Relaxed structures from a DFT study of Cl substituting for Co at the Σ3 (112)[1-10] symmetric tilt grain boundary in fluorite CoSi2

They can include metastable forms and reference structures, such as a clean host or a free molecule. Learned potentials proposed many of the starting structures, and made any amorphous part.

A periodic cell (ClCo65Si132), relaxed in r2SCAN with the first 27 atoms held:
198
Lattice="11.276 0 0 0 9.2068 0 0 0 24.1439" pbc="T T T"
Si 0.94 2.665 0.966
Si 4.698 2.665 0.966
Si 8.457 2.665 0.966
Co 0.94 4.941 1.145
Co 4.698 4.941 1.145
Co 8.457 4.941 1.145
Si 0.94 7.253 1.174
Si 4.698 7.253 1.174
Si 8.457 7.253 1.174
Si 0.94 2.049 22.768
Si 4.698 2.049 22.768
Si 8.457 2.049 22.768
Si 0.94 6.707 22.861
Si 4.698 6.707 22.861
Si 8.457 6.707 22.861
Co 0.94 4.336 22.952
Co 4.698 4.336 22.952
Co 8.457 4.336 22.952
Si 2.819 5.311 23.992
Si 6.578 5.311 23.992
Si 10.336 5.311 23.992
Co 2.819 7.699 24.004
Co 6.578 7.699 24.004
Co 10.336 7.699 24.004
Si 2.819 0.884 24.141
Si 6.578 0.884 24.141
Si 10.336 0.884 24.141
Co 2.818 1.855 1.998
Co 6.575 1.851 1.997
Co 10.338 1.851 1.997
Si 2.818 8.727 2.089
Si 6.576 8.724 2.088
Si 10.336 8.724 2.088
Si 2.819 4.178 2.205
Si 6.577 4.174 2.198
Si 10.337 4.174 2.198
Si 0.941 1.133 3.191
Si 4.694 1.134 3.191
Si 8.456 1.132 3.174
Co 0.939 8.057 3.24
Co 4.696 8.057 3.24
Co 8.456 8.055 3.237
Si 0.942 5.721 3.26
Si 4.694 5.722 3.26
Si 8.456 5.72 3.26
Si 2.818 2.632 4.246
Si 6.57 2.627 4.243
Si 10.342 2.627 4.243
Co 2.818 4.948 4.34
Co 6.572 4.942 4.329
Co 10.34 4.942 4.329
Si 2.817 7.257 4.338
Si 6.575 7.254 4.33
Si 10.335 7.253 4.33
Co 8.456 1.882 5.327
Co 0.948 1.89 5.352
Co 4.689 1.89 5.352
Si 0.94 4.186 5.41
Si 4.696 4.187 5.41
Si 8.456 4.18 5.381
Si 0.939 8.793 5.403
Si 4.696 8.794 5.403
Si 8.455 8.788 5.399
Si 6.573 1.117 6.418
Si 10.337 1.117 6.418
Si 2.817 1.13 6.465
Si 2.816 5.725 6.502
Si 6.563 5.724 6.483
Si 10.344 5.724 6.483
Co 2.817 8.034 6.499
Co 6.576 8.022 6.494
Co 10.333 8.022 6.493
Si 0.948 2.65 7.535
Si 4.681 2.65 7.535
Si 8.453 2.666 7.49
Co 8.454 4.976 7.54
Co 0.938 4.956 7.588
Co 4.694 4.956 7.587
Si 0.939 7.255 7.564
Si 4.694 7.255 7.565
Si 8.454 7.275 7.582
Co 6.576 1.883 8.579
Co 10.33 1.884 8.58
Si 6.589 4.177 8.62
Si 10.318 4.177 8.62
Si 2.814 8.789 8.641
Si 6.571 8.79 8.626
Si 10.332 8.79 8.626
Co 2.814 1.887 8.671
Si 2.815 4.186 8.663
Si 8.452 1.127 9.59
Si 0.923 1.097 9.681
Si 4.704 1.097 9.68
Si 0.9 5.651 9.736
Si 4.728 5.651 9.735
Si 8.452 5.712 9.664
Co 0.909 8.005 9.777
Co 4.717 8.005 9.778
Co 8.451 8.084 9.833
Si 2.813 7.189 10.608
Si 6.606 2.503 10.743
Si 10.298 2.505 10.743
Si 6.577 7.168 10.683
Si 10.325 7.169 10.684
Si 2.813 2.569 10.827
Co 6.677 4.869 10.823
Co 10.224 4.869 10.823
Co 2.814 4.919 10.881
Si 0.862 3.995 11.71
Si 4.765 3.993 11.71
Co 8.451 1.435 11.899
Co 0.886 1.616 11.959
Co 4.739 1.615 11.959
Si 8.451 3.809 11.994
Si 1.005 8.443 12.003
Si 4.624 8.442 12.003
Si 8.452 8.294 12.072
Si 2.812 6.821 12.921
Si 2.812 1.467 13.05
Si 6.608 6.549 13.006
Si 10.293 6.549 13.006
Si 6.629 1.943 13.237
Si 10.272 1.943 13.237
Co 6.492 4.253 13.197
Co 10.411 4.253 13.196
Cl 2.813 4.162 13.711
Co 0.925 7.351 14.044
Co 4.7 7.35 14.044
Co 8.45 7.333 14.077
Si 0.867 0.464 14.211
Si 4.761 0.465 14.211
Si 8.451 0.454 14.162
Si 8.452 5.011 14.252
Si 0.708 5.15 14.395
Si 4.92 5.149 14.396
Co 2.813 1.132 15.27
Co 6.599 1.153 15.321
Co 10.303 1.153 15.321
Si 2.813 8.054 15.27
Si 6.583 8.063 15.265
Si 10.318 8.063 15.264
Si 6.587 3.469 15.351
Si 10.317 3.469 15.351
Si 2.814 3.337 15.731
Si 8.453 6.568 16.325
Si 0.886 1.924 16.428
Si 4.741 1.924 16.428
Si 8.451 1.951 16.447
Co 8.452 4.261 16.402
Si 0.937 6.602 16.368
Si 4.693 6.603 16.369
Co 0.912 4.27 16.453
Co 4.716 4.27 16.454
Co 2.815 7.327 17.43
Co 6.581 7.326 17.432
Co 10.327 7.327 17.431
Si 2.817 0.418 17.483
Si 6.589 0.417 17.502
Si 10.321 0.417 17.502
Si 6.598 5.023 17.52
Si 10.307 5.023 17.52
Si 2.814 5.051 17.538
Si 0.932 8.1 18.532
Si 4.698 8.099 18.532
Si 8.454 8.096 18.53
Co 0.936 1.189 18.588
Co 4.697 1.188 18.588
Co 8.454 1.192 18.608
Si 0.93 3.491 18.614
Si 4.706 3.491 18.615
Si 8.455 3.495 18.581
Si 2.819 6.56 19.621
Si 6.579 6.552 19.613
Si 10.335 6.552 19.612
Si 2.815 1.956 19.679
Si 6.574 1.955 19.689
Si 10.333 1.955 19.69
Co 2.817 4.25 19.69
Co 6.583 4.246 19.69
Co 10.328 4.246 19.69
Si 0.941 0.43 20.732
Si 4.698 0.43 20.733
Si 8.457 0.426 20.74
Si 0.934 5.035 20.747
Si 4.7 5.035 20.747
Si 8.455 5.035 20.749
Co 0.939 7.328 20.692
Co 4.699 7.328 20.692
Co 8.458 7.327 20.693
Si 2.819 8.104 21.722
Si 6.58 8.1 21.721
Si 10.336 8.101 21.721
Si 2.819 3.571 21.844
Si 6.579 3.569 21.844
Si 10.335 3.569 21.844
Co 2.819 1.175 21.908
Co 6.577 1.171 21.914
Co 10.338 1.171 21.914

A periodic cell (ClCo65Si132), relaxed in r2SCAN with the first 27 atoms held:
198
Lattice="11.276 0 0 0 9.2068 0 0 0 24.1439" pbc="T T T"
Si 0.94 2.665 0.966
Si 4.698 2.665 0.966
Si 8.457 2.665 0.966
Co 0.94 4.941 1.145
Co 4.698 4.941 1.145
Co 8.457 4.941 1.145
Si 0.94 7.253 1.174
Si 4.698 7.253 1.174
Si 8.457 7.253 1.174
Si 0.94 2.049 22.768
Si 4.698 2.049 22.768
Si 8.457 2.049 22.768
Si 0.94 6.707 22.861
Si 4.698 6.707 22.861
Si 8.457 6.707 22.861
Co 0.94 4.336 22.952
Co 4.698 4.336 22.952
Co 8.457 4.336 22.952
Si 2.819 5.311 23.992
Si 6.578 5.311 23.992
Si 10.336 5.311 23.992
Co 2.819 7.699 24.004
Co 6.578 7.699 24.004
Co 10.336 7.699 24.004
Si 2.819 0.884 24.141
Si 6.578 0.884 24.141
Si 10.336 0.884 24.141
Co 2.818 1.853 1.999
Co 6.578 1.851 2.002
Co 10.338 1.853 1.999
Si 2.818 8.726 2.089
Si 6.577 8.724 2.087
Si 10.336 8.726 2.09
Si 2.819 4.177 2.202
Si 6.577 4.175 2.201
Si 10.336 4.176 2.201
Si 0.939 1.135 3.192
Si 4.695 1.136 3.192
Si 8.458 1.136 3.191
Co 0.938 8.057 3.241
Co 4.697 8.058 3.237
Co 8.456 8.058 3.237
Si 0.94 5.721 3.262
Si 4.697 5.721 3.26
Si 8.457 5.721 3.26
Si 2.814 2.629 4.247
Si 10.341 2.63 4.247
Si 6.577 2.628 4.252
Co 2.819 4.943 4.335
Co 6.577 4.943 4.332
Co 10.335 4.943 4.335
Si 2.82 7.254 4.331
Si 6.576 7.254 4.33
Si 10.333 7.254 4.331
Co 0.94 1.884 5.36
Co 4.688 1.889 5.357
Co 8.467 1.89 5.356
Si 0.939 4.185 5.398
Si 4.698 4.187 5.405
Si 8.455 4.188 5.405
Si 0.939 8.789 5.409
Si 4.7 8.792 5.398
Si 8.453 8.793 5.398
Si 6.578 1.122 6.427
Si 2.82 1.125 6.457
Si 10.334 1.126 6.457
Si 2.816 5.721 6.49
Si 6.576 5.723 6.487
Si 10.336 5.722 6.489
Co 2.828 8.025 6.496
Co 6.577 8.027 6.492
Co 10.326 8.027 6.496
Si 0.936 2.665 7.518
Si 4.682 2.662 7.528
Si 8.466 2.662 7.529
Si 0.938 7.239 7.545
Co 0.938 4.945 7.576
Co 4.701 4.966 7.577
Co 8.452 4.967 7.577
Si 4.707 7.258 7.577
Si 8.445 7.258 7.576
Co 6.575 1.895 8.589
Si 2.831 4.196 8.647
Si 6.576 4.184 8.646
Si 10.32 4.196 8.647
Si 2.842 8.762 8.632
Si 6.575 8.794 8.621
Si 10.306 8.763 8.632
Co 2.802 1.88 8.679
Co 10.345 1.88 8.68
Si 0.936 1.022 9.459
Si 4.716 1.111 9.63
Si 8.433 1.109 9.634
Si 0.937 5.631 9.728
Si 4.728 5.67 9.723
Si 8.421 5.668 9.724
Co 0.936 7.96 9.738
Co 4.714 8.05 9.808
Co 8.434 8.047 9.805
Si 2.847 7.189 10.653
Si 6.574 7.183 10.693
Si 10.3 7.188 10.652
Si 6.574 2.521 10.764
Si 2.925 2.658 10.8
Si 10.222 2.657 10.8
Co 2.874 4.944 10.86
Co 6.573 4.895 10.865
Co 10.275 4.943 10.862
Si 0.936 4.022 11.777
Co 4.718 1.526 11.924
Co 8.427 1.531 11.927
Si 4.744 3.948 11.928
Si 8.405 3.95 11.93
Si 0.937 7.883 12.031
Si 4.693 8.367 12.046
Si 8.454 8.372 12.043
Cl 0.93 0.839 12.155
Si 2.855 6.492 13.036
Si 10.291 6.496 13.035
Si 6.573 6.575 13.027
Co 2.774 4.223 13.191
Co 10.375 4.228 13.194
Si 6.572 1.994 13.251
Si 3.088 2.055 13.33
Si 10.056 2.06 13.332
Co 6.573 4.323 13.254
Co 0.936 7.256 14.122
Co 4.69 7.361 14.056
Co 8.456 7.364 14.054
Si 4.741 0.456 14.19
Si 8.406 0.457 14.19
Si 0.938 4.96 14.31
Si 4.675 5.032 14.285
Si 8.472 5.034 14.286
Si 0.935 0.274 14.539
Co 2.814 1.142 15.298
Co 10.333 1.144 15.299
Co 6.574 1.159 15.334
Si 6.575 3.495 15.347
Si 2.848 8.026 15.28
Si 10.299 8.027 15.279
Si 6.574 8.068 15.268
Si 2.812 3.497 15.369
Si 10.337 3.498 15.37
Si 4.705 6.571 16.334
Si 8.446 6.572 16.334
Si 4.697 1.952 16.438
Si 8.45 1.953 16.437
Co 0.938 4.228 16.445
Co 4.689 4.266 16.421
Co 8.46 4.267 16.421
Si 0.939 6.536 16.37
Si 0.936 1.952 16.455
Co 2.825 7.314 17.44
Co 6.576 7.324 17.426
Co 10.327 7.314 17.439
Si 2.827 0.415 17.497
Si 6.577 0.421 17.499
Si 10.326 0.415 17.497
Si 2.814 5.015 17.517
Si 6.574 5.018 17.504
Si 10.335 5.016 17.517
Si 0.938 8.086 18.518
Si 4.7 8.092 18.523
Si 8.451 8.093 18.523
Co 0.938 1.177 18.598
Co 4.697 1.187 18.599
Co 8.456 1.188 18.599
Si 0.939 3.482 18.613
Si 4.697 3.49 18.587
Si 8.456 3.49 18.587
Si 2.82 6.545 19.617
Si 6.577 6.548 19.606
Si 10.335 6.545 19.616
Si 2.816 1.948 19.688
Si 10.335 1.948 19.689
Si 6.576 1.952 19.687
Co 2.82 4.24 19.687
Co 6.577 4.242 19.678
Co 10.333 4.24 19.687
Si 0.94 0.422 20.737
Si 4.699 0.425 20.735
Si 8.458 0.425 20.735
Si 0.939 5.029 20.743
Si 4.7 5.03 20.742
Si 8.453 5.03 20.743
Co 0.94 7.322 20.689
Co 4.701 7.324 20.691
Co 8.455 7.324 20.69
Si 2.822 8.1 21.719
Si 6.579 8.099 21.72
Si 10.337 8.099 21.718
Si 2.821 3.567 21.843
Si 6.578 3.569 21.838
Si 10.336 3.567 21.843
Co 2.819 1.171 21.915
Co 6.578 1.171 21.914
Co 10.337 1.171 21.915

A periodic cell (ClCo65Si132), relaxed in r2SCAN with the first 27 atoms held:
198
Lattice="11.276 0 0 0 9.2068 0 0 0 24.1439" pbc="T T T"
Si 0.94 2.665 0.966
Si 4.698 2.665 0.966
Si 8.457 2.665 0.966
Co 0.94 4.941 1.145
Co 4.698 4.941 1.145
Co 8.457 4.941 1.145
Si 0.94 7.253 1.174
Si 4.698 7.253 1.174
Si 8.457 7.253 1.174
Si 0.94 2.049 22.768
Si 4.698 2.049 22.768
Si 8.457 2.049 22.768
Si 0.94 6.707 22.861
Si 4.698 6.707 22.861
Si 8.457 6.707 22.861
Co 0.94 4.336 22.952
Co 4.698 4.336 22.952
Co 8.457 4.336 22.952
Si 2.819 5.311 23.992
Si 6.578 5.311 23.992
Si 10.336 5.311 23.992
Co 2.819 7.699 24.004
Co 6.578 7.699 24.004
Co 10.336 7.699 24.004
Si 2.819 0.884 24.141
Si 6.578 0.884 24.141
Si 10.336 0.884 24.141
Co 2.819 1.827 1.993
Co 6.578 1.831 1.991
Co 10.337 1.831 1.992
Si 2.819 8.7 2.099
Si 6.578 8.7 2.096
Si 10.334 8.7 2.097
Si 2.819 4.14 2.19
Si 6.577 4.145 2.199
Si 10.336 4.146 2.198
Si 0.937 1.085 3.16
Si 4.699 1.085 3.16
Si 8.456 1.085 3.162
Co 0.935 8.009 3.248
Co 4.702 8.008 3.248
Co 8.456 8.01 3.248
Si 0.937 5.664 3.268
Si 4.7 5.664 3.268
Si 8.457 5.664 3.273
Si 6.577 2.545 4.25
Si 10.335 2.546 4.25
Si 2.819 2.544 4.252
Co 2.819 4.859 4.327
Co 6.579 4.861 4.345
Co 10.335 4.862 4.345
Si 2.818 7.172 4.315
Si 6.581 7.17 4.335
Si 10.332 7.17 4.335
Co 0.936 1.756 5.337
Co 4.701 1.755 5.337
Co 8.457 1.766 5.333
Si 0.936 4.061 5.39
Si 4.701 4.06 5.389
Si 8.457 4.064 5.408
Si 0.934 8.662 5.432
Si 4.7 8.662 5.432
Si 8.454 8.66 5.436
Si 2.818 0.963 6.42
Si 6.588 0.969 6.428
Si 10.323 0.969 6.428
Si 2.817 5.588 6.467
Si 6.576 5.566 6.516
Si 10.332 5.566 6.516
Co 2.817 7.862 6.509
Co 6.578 7.871 6.52
Co 10.331 7.872 6.52
Si 0.902 2.425 7.527
Si 4.73 2.424 7.527
Si 8.453 2.466 7.532
Co 0.953 4.76 7.601
Co 4.68 4.76 7.601
Co 8.454 4.778 7.603
Si 0.932 7.09 7.566
Si 4.701 7.09 7.566
Si 8.454 7.08 7.614
Si 2.817 3.844 8.329
Co 2.816 1.642 8.63
Co 6.586 1.666 8.623
Co 10.323 1.666 8.622
Si 6.599 3.965 8.658
Si 10.309 3.966 8.657
Si 2.814 8.563 8.651
Si 6.584 8.569 8.679
Si 10.321 8.569 8.68
Si 0.874 0.868 9.704
Si 4.759 0.867 9.705
Si 8.455 0.92 9.739
Si 0.741 5.542 9.654
Si 4.89 5.541 9.654
Si 8.453 5.466 9.79
Co 0.949 7.76 9.828
Co 4.678 7.758 9.828
Co 8.451 7.836 9.839
Si 2.816 1.842 10.811
Si 6.589 2.364 10.752
Si 10.318 2.363 10.752
Cl 2.816 4.529 10.845
Si 6.604 7.026 10.797
Si 10.3 7.026 10.797
Co 6.527 4.706 10.853
Co 10.379 4.705 10.85
Si 2.813 7.254 10.853
Si 8.453 3.893 11.941
Co 0.918 1.522 11.977
Co 4.715 1.521 11.977
Co 8.454 1.55 11.992
Si 0.849 8.431 12.045
Si 4.782 8.431 12.045
Si 8.453 8.418 12.051
Si 0.682 3.755 12.242
Si 4.948 3.755 12.243
Co 2.816 4.492 13.094
Si 2.816 2.17 13.225
Si 2.813 6.814 13.192
Si 6.591 6.753 13.206
Si 10.313 6.754 13.206
Si 6.613 2.16 13.295
Si 10.296 2.162 13.294
Co 6.694 4.5 13.367
Co 10.214 4.501 13.366
Si 0.92 0.668 14.199
Si 4.71 0.667 14.199
Si 8.453 0.669 14.209
Co 0.923 7.57 14.156
Co 4.705 7.568 14.156
Co 8.452 7.6 14.174
Si 0.926 5.244 14.267
Si 4.706 5.242 14.268
Si 8.454 5.291 14.434
Co 2.816 1.381 15.303
Si 2.815 3.704 15.292
Si 2.815 8.291 15.307
Si 6.568 8.269 15.341
Si 10.338 8.27 15.34
Co 6.582 1.344 15.372
Co 10.326 1.345 15.371
Si 6.593 3.655 15.434
Si 10.313 3.656 15.433
Si 0.945 2.118 16.438
Si 4.688 2.117 16.438
Co 0.959 4.433 16.401
Co 4.673 4.431 16.402
Si 0.941 6.742 16.365
Si 4.688 6.742 16.366
Si 8.453 6.76 16.414
Si 8.454 2.114 16.48
Co 8.454 4.432 16.536
Si 2.816 0.572 17.474
Si 6.574 0.551 17.519
Si 10.335 0.552 17.518
Si 2.817 5.168 17.514
Si 6.541 5.158 17.537
Si 10.369 5.159 17.537
Co 2.815 7.476 17.454
Co 6.562 7.457 17.486
Co 10.345 7.458 17.486
Co 0.944 1.31 18.601
Co 4.689 1.309 18.601
Co 8.455 1.289 18.626
Si 0.943 3.611 18.567
Si 4.69 3.61 18.568
Si 8.455 3.579 18.641
Si 0.946 8.218 18.555
Si 4.686 8.217 18.555
Si 8.454 8.204 18.563
Si 2.817 6.641 19.61
Si 6.572 6.629 19.633
Si 10.339 6.63 19.633
Si 2.817 2.045 19.699
Si 6.568 2.033 19.703
Si 10.342 2.034 19.704
Co 2.817 4.335 19.679
Co 6.565 4.323 19.694
Co 10.346 4.324 19.694
Si 0.943 0.485 20.723
Si 4.695 0.485 20.723
Si 8.457 0.475 20.74
Co 0.943 7.383 20.707
Co 4.695 7.383 20.707
Co 8.456 7.374 20.709
Si 0.945 5.09 20.759
Si 4.69 5.09 20.759
Si 8.456 5.084 20.759
Si 2.82 8.144 21.738
Si 6.576 8.138 21.737
Si 10.339 8.139 21.737
Si 2.819 3.601 21.83
Si 6.575 3.598 21.84
Si 10.339 3.598 21.839
Co 2.819 1.207 21.907
Co 6.577 1.201 21.912
Co 10.338 1.201 21.912

A periodic cell (ClCo65Si132), relaxed in r2SCAN with the first 27 atoms held:
198
Lattice="11.276 0 0 0 9.2068 0 0 0 24.1439" pbc="T T T"
Si 0.94 2.665 0.966
Si 4.698 2.665 0.966
Si 8.457 2.665 0.966
Co 0.94 4.941 1.145
Co 4.698 4.941 1.145
Co 8.457 4.941 1.145
Si 0.94 7.253 1.174
Si 4.698 7.253 1.174
Si 8.457 7.253 1.174
Si 0.94 2.049 22.768
Si 4.698 2.049 22.768
Si 8.457 2.049 22.768
Si 0.94 6.707 22.861
Si 4.698 6.707 22.861
Si 8.457 6.707 22.861
Co 0.94 4.336 22.952
Co 4.698 4.336 22.952
Co 8.457 4.336 22.952
Si 2.819 5.311 23.992
Si 6.578 5.311 23.992
Si 10.336 5.311 23.992
Co 2.819 7.699 24.004
Co 6.578 7.699 24.004
Co 10.336 7.699 24.004
Si 2.819 0.884 24.141
Si 6.578 0.884 24.141
Si 10.336 0.884 24.141
Co 2.82 1.849 2.002
Co 6.578 1.846 2.002
Co 10.337 1.845 2.001
Si 2.819 8.718 2.09
Si 6.58 8.717 2.087
Si 10.334 8.716 2.087
Si 2.819 4.179 2.187
Si 6.579 4.168 2.198
Si 10.335 4.167 2.198
Si 0.933 1.12 3.182
Si 4.705 1.121 3.182
Si 8.457 1.118 3.185
Co 0.935 8.04 3.239
Co 4.702 8.041 3.239
Co 8.457 8.044 3.239
Si 0.935 5.709 3.254
Si 4.702 5.708 3.254
Si 8.457 5.701 3.258
Si 2.819 2.633 4.214
Si 6.583 2.605 4.246
Si 10.332 2.605 4.246
Co 2.819 4.927 4.337
Co 6.582 4.923 4.337
Co 10.33 4.922 4.336
Si 2.819 7.239 4.324
Si 6.586 7.225 4.323
Si 10.327 7.223 4.323
Co 8.457 1.846 5.359
Co 0.948 1.856 5.38
Co 4.69 1.856 5.381
Si 8.456 4.143 5.417
Si 0.934 4.182 5.376
Si 4.703 4.182 5.376
Si 0.9 8.73 5.393
Si 4.736 8.729 5.392
Si 8.456 8.743 5.404
Si 2.818 0.991 6.164
Si 6.612 1.051 6.444
Si 10.301 1.051 6.444
Si 2.817 5.697 6.468
Si 6.585 5.667 6.504
Si 10.325 5.666 6.503
Co 2.818 8.009 6.516
Co 6.58 7.973 6.503
Co 10.332 7.973 6.504
Si 0.685 2.695 7.414
Si 4.949 2.695 7.415
Si 8.455 2.584 7.567
Co 0.945 4.881 7.606
Co 4.689 4.881 7.607
Co 8.455 4.895 7.602
Si 0.904 7.182 7.564
Si 4.731 7.183 7.563
Si 8.455 7.187 7.581
Cl 2.818 1.843 8.63
Si 6.605 8.701 8.638
Si 10.305 8.701 8.639
Co 6.545 1.815 8.666
Co 10.367 1.815 8.665
Si 6.608 4.152 8.71
Si 10.301 4.152 8.709
Si 2.817 4.425 8.684
Si 2.817 8.451 8.665
Si 8.456 1.046 9.743
Si 0.897 5.619 9.79
Si 4.736 5.62 9.791
Si 8.454 5.618 9.767
Co 0.956 7.96 9.787
Co 4.677 7.96 9.787
Co 8.454 7.96 9.789
Si 0.664 0.919 9.946
Si 4.971 0.918 9.947
Si 6.584 7.156 10.718
Si 10.324 7.155 10.719
Si 6.625 2.532 10.841
Si 10.284 2.531 10.841
Co 2.816 4.857 10.847
Si 2.817 7.137 10.804
Co 6.589 4.865 10.889
Co 10.318 4.865 10.888
Si 2.817 2.64 11.196
Co 0.942 1.596 12.022
Co 4.692 1.595 12.022
Co 8.454 1.613 12.008
Si 0.873 3.989 11.97
Si 4.758 3.988 11.972
Si 8.454 3.966 12.002
Si 8.457 8.46 12.016
Si 0.95 8.407 12.055
Si 4.685 8.406 12.055
Si 2.814 6.556 13.142
Si 6.575 6.663 13.082
Si 10.331 6.664 13.083
Co 2.815 4.266 13.235
Si 6.577 2.078 13.306
Si 10.329 2.079 13.306
Co 6.578 4.405 13.299
Co 10.33 4.407 13.299
Si 2.816 1.969 13.423
Co 0.942 7.429 14.099
Co 4.689 7.428 14.099
Co 8.453 7.479 14.072
Si 0.922 0.538 14.217
Si 4.707 0.537 14.217
Si 8.453 0.585 14.179
Si 0.954 5.099 14.317
Si 4.676 5.099 14.317
Si 8.454 5.146 14.328
Si 2.816 8.119 15.303
Si 6.576 8.157 15.282
Si 10.332 8.157 15.282
Co 2.815 1.182 15.418
Co 6.573 1.236 15.357
Co 10.332 1.237 15.357
Si 2.815 3.54 15.392
Si 6.576 3.571 15.389
Si 10.331 3.572 15.389
Si 8.453 6.664 16.337
Si 0.936 6.638 16.35
Si 4.695 6.637 16.35
Si 0.931 2.011 16.469
Si 4.699 2.01 16.469
Si 8.453 2.03 16.45
Co 0.943 4.323 16.454
Co 4.688 4.323 16.453
Co 8.453 4.346 16.458
Co 6.574 7.38 17.438
Co 10.332 7.38 17.438
Si 6.574 0.473 17.513
Si 10.334 0.473 17.513
Si 2.816 5.067 17.53
Si 6.567 5.078 17.523
Si 10.339 5.078 17.523
Co 2.816 7.359 17.458
Si 2.816 0.453 17.553
Si 0.934 8.132 18.538
Si 4.698 8.132 18.538
Si 8.453 8.139 18.533
Co 0.931 1.225 18.625
Co 4.699 1.225 18.625
Co 8.454 1.232 18.609
Si 0.937 3.525 18.605
Si 4.696 3.525 18.605
Si 8.454 3.532 18.602
Si 2.818 6.575 19.625
Si 6.577 6.583 19.611
Si 10.335 6.583 19.612
Si 2.816 1.982 19.705
Si 6.577 1.987 19.702
Si 10.33 1.987 19.702
Co 2.816 4.27 19.695
Co 6.575 4.278 19.691
Co 10.334 4.277 19.691
Si 0.938 0.442 20.745
Si 4.7 0.441 20.745
Si 8.457 0.445 20.736
Co 0.937 7.343 20.699
Co 4.699 7.344 20.699
Co 8.456 7.346 20.694
Si 0.937 5.053 20.753
Si 4.696 5.053 20.753
Si 8.454 5.056 20.751
Si 2.818 8.111 21.726
Si 6.578 8.113 21.726
Si 10.334 8.113 21.726
Si 2.819 3.579 21.845
Si 6.578 3.581 21.843
Si 10.336 3.58 21.843
Co 2.82 1.18 21.918
Co 6.579 1.181 21.917
Co 10.335 1.182 21.917
